Relaxed structures from a DFT study of a single Mo adatom on Mo(110) with Mn in a quarter of its top layer

They can include metastable forms and reference structures, such as a clean host or a free molecule. Learned potentials proposed many of the starting structures, and made any amorphous part.

A clean slab (Mn4Mo60, net moment 11.3 μB), relaxed in r2SCAN+rVV10 with the first 32 atoms held:
64
Lattice="10.8887 0 0 -3.6296 10.266 0 0 0 22.2" pbc="T T F"
Mo 0 0 2
Mo 2.722 0 2
Mo 5.444 0 2
Mo 8.166 0 2
Mo -0.907 2.567 2
Mo 1.815 2.567 2
Mo 4.537 2.567 2
Mo 7.259 2.567 2
Mo -1.815 5.133 2
Mo 0.907 5.133 2
Mo 3.63 5.133 2
Mo 6.352 5.133 2
Mo -2.722 7.699 2
Mo 0 7.699 2
Mo 2.722 7.699 2
Mo 5.444 7.699 2
Mo 0.907 1.283 4.223
Mo 3.63 1.283 4.223
Mo 6.352 1.283 4.223
Mo 9.074 1.283 4.223
Mo 0 3.85 4.223
Mo 2.722 3.85 4.223
Mo 5.444 3.85 4.223
Mo 8.166 3.85 4.223
Mo -0.907 6.416 4.223
Mo 1.815 6.416 4.223
Mo 4.537 6.416 4.223
Mo 7.259 6.416 4.223
Mo -1.815 8.983 4.223
Mo 0.907 8.983 4.223
Mo 3.63 8.983 4.223
Mo 6.352 8.983 4.223
Mo 1.823 2.578 6.428
Mo 7.267 2.578 6.428
Mo 3.622 5.122 6.428
Mo 9.066 5.122 6.428
Mo 0.008 7.711 6.428
Mo 5.452 7.711 6.428
Mo 1.807 10.255 6.428
Mo 7.251 10.255 6.428
Mo 2.684 0.027 6.48
Mo 8.128 0.027 6.48
Mo -0.869 2.539 6.48
Mo 4.575 2.539 6.48
Mo 0.869 5.16 6.48
Mo 6.314 5.16 6.48
Mo -2.684 7.673 6.48
Mo 2.76 7.673 6.48
Mo 2.722 3.85 8.546
Mo 8.166 3.85 8.546
Mo 0.907 8.983 8.546
Mo 6.352 8.983 8.546
Mo 3.63 1.283 8.559
Mo 9.074 1.283 8.559
Mo 0 3.85 8.559
Mo 5.444 3.85 8.559
Mo 1.815 6.416 8.559
Mo 7.259 6.416 8.559
Mo -1.815 8.983 8.559
Mo 3.63 8.983 8.559
Mn 0.907 1.283 8.659
Mn 6.352 1.283 8.659
Mn -0.907 6.416 8.659
Mn 4.537 6.416 8.659

A clean slab (Mn4Mo60, net moment 9 μB), relaxed in PBEsol with the first 32 atoms held:
64
Lattice="10.8412 0 0 -3.6138 10.2212 0 0 0 22.1032" pbc="T T F"
Mo 0 0 1.991
Mo 2.71 0 1.991
Mo 5.421 0 1.991
Mo 8.131 0 1.991
Mo -0.903 2.555 1.991
Mo 1.807 2.555 1.991
Mo 4.517 2.555 1.991
Mo 7.228 2.555 1.991
Mo -1.807 5.111 1.991
Mo 0.903 5.111 1.991
Mo 3.614 5.111 1.991
Mo 6.324 5.111 1.991
Mo -2.71 7.666 1.991
Mo 0 7.666 1.991
Mo 2.71 7.666 1.991
Mo 5.421 7.666 1.991
Mo 0.903 1.278 4.204
Mo 3.614 1.278 4.204
Mo 6.324 1.278 4.204
Mo 9.034 1.278 4.204
Mo 0 3.833 4.204
Mo 2.71 3.833 4.204
Mo 5.421 3.833 4.204
Mo 8.131 3.833 4.204
Mo -0.903 6.388 4.204
Mo 1.807 6.388 4.204
Mo 4.517 6.388 4.204
Mo 7.228 6.388 4.204
Mo -1.807 8.944 4.204
Mo 0.903 8.944 4.204
Mo 3.614 8.944 4.204
Mo 6.324 8.944 4.204
Mo 2.687 0.016 6.441
Mo 8.108 0.016 6.441
Mo -0.88 2.539 6.441
Mo 4.54 2.539 6.441
Mo 1.814 2.565 6.406
Mo 7.234 2.565 6.406
Mo 0.88 5.127 6.441
Mo 3.607 5.101 6.406
Mo 6.301 5.127 6.441
Mo 9.028 5.101 6.406
Mo -2.687 7.649 6.441
Mo 2.733 7.649 6.441
Mo 0.007 7.675 6.406
Mo 5.427 7.675 6.406
Mo 1.8 10.212 6.406
Mo 7.221 10.212 6.406
Mn 0.903 1.278 8.456
Mo 3.614 1.278 8.519
Mn 6.324 1.278 8.456
Mo 9.034 1.278 8.519
Mo 0 3.833 8.519
Mo 2.71 3.833 8.506
Mo 5.421 3.833 8.519
Mo 8.131 3.833 8.506
Mn -0.903 6.388 8.456
Mo 1.807 6.388 8.519
Mn 4.517 6.388 8.456
Mo 7.228 6.388 8.519
Mo -1.807 8.944 8.519
Mo 0.903 8.944 8.506
Mo 3.614 8.944 8.519
Mo 6.324 8.944 8.506

A clean slab (Mn4Mo60, net moment 10.6 μB), relaxed in RPBE with the first 32 atoms held:
64
Lattice="10.9981 0 0 -3.666 10.3691 0 0 0 22.4231" pbc="T T F"
Mo 0 0 2.02
Mo 2.749 0 2.02
Mo 5.499 0 2.02
Mo 8.249 0 2.02
Mo -0.916 2.592 2.02
Mo 1.833 2.592 2.02
Mo 4.583 2.592 2.02
Mo 7.332 2.592 2.02
Mo -1.833 5.185 2.02
Mo 0.916 5.185 2.02
Mo 3.666 5.185 2.02
Mo 6.416 5.185 2.02
Mo -2.749 7.777 2.02
Mo 0 7.777 2.02
Mo 2.75 7.777 2.02
Mo 5.499 7.777 2.02
Mo 0.916 1.296 4.265
Mo 3.666 1.296 4.265
Mo 6.416 1.296 4.265
Mo 9.165 1.296 4.265
Mo 0 3.888 4.265
Mo 2.749 3.888 4.265
Mo 5.499 3.888 4.265
Mo 8.249 3.888 4.265
Mo -0.916 6.481 4.265
Mo 1.833 6.481 4.265
Mo 4.582 6.481 4.265
Mo 7.332 6.481 4.265
Mo -1.833 9.073 4.265
Mo 0.916 9.073 4.265
Mo 3.666 9.073 4.265
Mo 6.416 9.073 4.265
Mo 2.715 0.024 6.544
Mo 8.214 0.024 6.544
Mo -0.882 2.568 6.544
Mo 1.841 2.604 6.496
Mo 4.617 2.568 6.544
Mo 7.34 2.604 6.496
Mo 0.882 5.209 6.544
Mo 3.658 5.173 6.496
Mo 6.381 5.209 6.544
Mo 9.157 5.173 6.496
Mo -2.715 7.752 6.544
Mo 0.008 7.788 6.496
Mo 2.784 7.752 6.544
Mo 5.507 7.788 6.496
Mo 1.825 10.358 6.496
Mo 7.324 10.358 6.496
Mo 3.666 1.296 8.638
Mo 9.165 1.296 8.638
Mo 0 3.888 8.638
Mo 2.749 3.888 8.624
Mo 5.499 3.888 8.638
Mo 8.249 3.888 8.624
Mo 1.833 6.481 8.638
Mo 7.332 6.481 8.638
Mo -1.833 9.073 8.638
Mo 0.916 9.073 8.624
Mo 3.666 9.073 8.638
Mo 6.416 9.073 8.624
Mn 0.916 1.296 8.683
Mn 6.416 1.296 8.683
Mn -0.916 6.481 8.683
Mn 4.582 6.481 8.683
